Relaxed surfaces of MgV2Ru3 (P-3m1)

Miller indices refer to the conventional cell with roughly a = 4.3 Å, c = 5.2 Å. A slab's termination, or an adsorbate's site, needn't be the most stable one. Unless it was free, the lattice is the bulk crystal's, which may come from another functional.

A (0001) slab (3 Mg, 9 Ru and 6 V atoms), relaxed in r2SCAN with the first 8 atoms held:
18
Lattice="4.2345 0 0 -2.1173 3.6672 0 0 0 29.3691" pbc="T T F"
Mg 0 0 11.586
Ru 2.117 1.222 12.531
V 0 2.445 13.287
Ru 0 0 14.212
V 2.117 1.222 15.137
Ru 0 2.445 15.893
Mg 0 0 16.838
Ru 2.117 1.222 17.783
Ru 2.117 1.222 7.522
V 0 2.445 8.144
Ru 0 0 8.912
V 2.117 1.222 9.84
Ru 0 2.445 10.622
V 0 2.445 18.599
Ru 0 0 19.447
V 2.117 1.222 20.499
Ru 0 2.445 20.951
Mg 0 0 22.273

A (10-12) slab (5 Mg, 15 Ru and 10 V atoms), relaxed in r2SCAN:
30
Lattice="4.2345 0 0 0 9.0206 0 0 0 23.2129" pbc="T T F"
Mg 0 3.133 6.852
Ru 2.117 1.546 7.437
V 0 6.151 7.388
V 0 0.085 7.54
Ru 2.117 4.765 7.513
Ru 2.117 7.597 7.454
V 2.117 3.029 9.291
Ru 0 4.554 9.439
Ru 0 7.547 9.427
Mg 2.117 0.078 9.543
Ru 0 1.652 9.513
V 2.117 6.088 9.493
Ru 2.117 4.553 11.518
V 0 0.079 11.631
Ru 2.117 1.604 11.606
V 0 3.129 11.582
Mg 0 6.114 11.606
Ru 2.117 7.675 11.695
Ru 0 1.556 13.7
Mg 2.117 3.129 13.67
V 2.117 6.14 13.719
Ru 0 4.681 13.786
Ru 0 7.675 13.774
V 2.117 0.179 13.922
V 0 3.122 15.673
Ru 2.117 7.463 15.7
Ru 2.117 1.662 15.776
Ru 2.117 4.632 15.759
V 0 6.077 15.825
Mg 0 0.075 16.361

A (11-20) slab (5 Mg, 15 Ru and 10 V atoms), relaxed in r2SCAN:
30
Lattice="5.2514 0 0 0 7.3344 0 0 0 23.0291" pbc="T T F"
Mg 0 0 6.799
Ru 2.626 0 7.446
V 3.509 2.446 7.373
Ru 1.085 2.509 7.359
Ru 4.166 4.825 7.359
V 1.743 4.888 7.373
V 1.634 1.198 9.333
V 3.618 6.137 9.333
Ru 4.349 1.208 9.38
Mg 0 3.667 9.425
Ru 2.626 3.667 9.428
Ru 0.903 6.127 9.38
Mg 0 0 11.515
Ru 2.626 0 11.515
Ru 0.97 2.447 11.515
V 3.516 2.401 11.515
V 1.736 4.933 11.515
Ru 4.281 4.887 11.515
Ru 4.349 1.208 13.65
Mg 0 3.667 13.604
Ru 2.626 3.667 13.601
Ru 0.903 6.127 13.65
V 1.634 1.198 13.696
V 3.618 6.137 13.696
Ru 2.626 0 15.583
V 3.509 2.446 15.656
Ru 1.085 2.509 15.67
Ru 4.166 4.825 15.67
V 1.743 4.888 15.656
Mg 0 0 16.23

A (10-11) slab (10 Mg, 30 Ru and 20 V atoms), relaxed in r2SCAN:
60
Lattice="4.2345 0 0 0 12.8102 0 0 0 29.5932" pbc="T T F"
Ru 0 1.799 7.499
V 2.117 0.645 8.025
V 0 7.37 8.024
Mg 2.117 10.429 8.159
Mg 0 4.398 8.391
Ru 2.117 6.133 8.456
Ru 0 12.072 8.495
Ru 2.117 2.91 9.275
Ru 0 9.264 9.337
V 0 1.582 9.751
V 2.117 8.033 9.838
Ru 2.117 0.028 10.287
Ru 0 6.471 10.3
V 2.117 5.009 10.657
V 0 11.45 10.748
Ru 0 3.723 11.273
Ru 2.117 10.166 11.344
Mg 2.117 2.21 11.764
Mg 0 8.625 11.833
Ru 0 0.718 12.265
Ru 2.117 7.134 12.264
V 0 5.811 12.815
V 2.117 12.216 12.853
Ru 2.117 4.361 13.27
Ru 0 10.755 13.345
V 0 2.903 13.734
V 2.117 9.3 13.762
Ru 2.117 1.588 14.316
Ru 0 7.989 14.358
Mg 0 0.106 14.797
Mg 2.117 6.511 14.797
Ru 0 5.033 15.236
Ru 2.117 11.434 15.277
V 2.117 3.722 15.831
V 0 10.119 15.86
Ru 0 2.268 16.249
Ru 2.117 8.661 16.323
V 2.117 0.807 16.74
V 0 7.211 16.779
Ru 2.117 5.889 17.33
Ru 0 12.305 17.328
Mg 0 4.398 17.76
Mg 2.117 10.812 17.829
Ru 2.117 2.856 18.249
Ru 0 9.3 18.32
V 0 1.573 18.845
V 2.117 8.013 18.936
Ru 2.117 0.184 19.306
Ru 0 6.552 19.294
V 2.117 4.99 19.755
V 0 11.441 19.842
Ru 0 3.759 20.256
Ru 2.117 10.112 20.318
Ru 0 0.951 21.098
Ru 2.117 6.889 21.138
Mg 0 8.625 21.202
Mg 2.117 2.594 21.434
V 0 5.652 21.569
V 2.117 12.377 21.568
Ru 0 11.224 22.094

A (10-13) slab (14 Mg, 42 Ru and 28 V atoms), relaxed in r2SCAN:
84
Lattice="4.2345 0 0 0 24.3814 0 0 0 25.618" pbc="T T F"
Mg 0 24.349 7.146
Ru 2.117 1.675 7.809
Ru 0 13.794 7.844
V 0 3.03 7.905
V 2.117 15.269 7.941
Ru 2.117 4.464 8.2
Ru 0 16.639 8.212
Mg 2.117 21.237 8.31
Mg 0 9.023 8.387
V 0 5.913 8.546
V 2.117 18.14 8.542
Ru 2.117 7.377 8.694
Ru 0 19.556 8.684
V 2.117 24.028 9.243
Ru 2.117 10.541 9.301
Ru 0 22.679 9.296
V 0 11.903 9.394
Ru 0 1.168 9.647
Ru 2.117 13.366 9.595
V 2.117 2.622 9.964
V 0 14.842 9.954
Ru 0 4.078 10.157
Ru 2.117 16.265 10.155
Mg 2.117 5.569 10.52
Mg 0 17.76 10.523
Ru 2.117 19.298 10.74
Ru 0 7.116 10.751
V 2.117 8.503 10.767
V 0 20.676 10.779
Ru 0 9.959 11.193
Ru 2.117 22.143 11.193
V 2.117 11.463 11.499
V 0 23.655 11.468
Ru 2.117 0.719 11.645
Ru 0 12.912 11.635
Mg 0 2.242 12.049
Mg 2.117 14.432 12.049
Ru 2.117 3.775 12.39
Ru 0 15.967 12.39
V 0 5.191 12.579
V 2.117 17.374 12.589
Ru 2.117 6.703 12.809
Ru 0 18.893 12.809
V 0 8.214 13.039
V 2.117 20.412 13.029
Ru 2.117 9.63 13.228
Ru 0 21.82 13.228
Mg 0 11.164 13.569
Mg 2.117 23.355 13.569
Ru 0 0.494 13.983
Ru 2.117 12.686 13.973
V 2.117 1.943 14.119
V 0 14.132 14.15
Ru 0 3.446 14.425
Ru 2.117 15.644 14.425
V 0 17.11 14.839
V 2.117 4.903 14.851
Ru 0 6.29 14.867
Ru 2.117 18.489 14.878
Mg 2.117 7.837 15.098
Mg 0 20.027 15.095
Ru 0 9.328 15.461
Ru 2.117 21.522 15.463
V 2.117 10.784 15.654
V 0 22.945 15.664
Ru 2.117 0.039 16.023
Ru 0 12.237 15.971
V 0 1.503 16.224
Ru 2.117 2.864 16.317
Ru 0 15.107 16.322
V 2.117 13.759 16.375
Ru 2.117 6.028 16.924
Ru 0 18.231 16.934
V 0 7.492 17.072
V 2.117 19.647 17.076
Mg 0 4.382 17.231
Mg 2.117 16.55 17.308
Ru 2.117 8.942 17.418
Ru 0 21.147 17.406
V 0 10.375 17.713
V 2.117 22.517 17.677
Ru 2.117 11.731 17.809
Ru 0 23.992 17.774
Mg 0 13.437 18.472
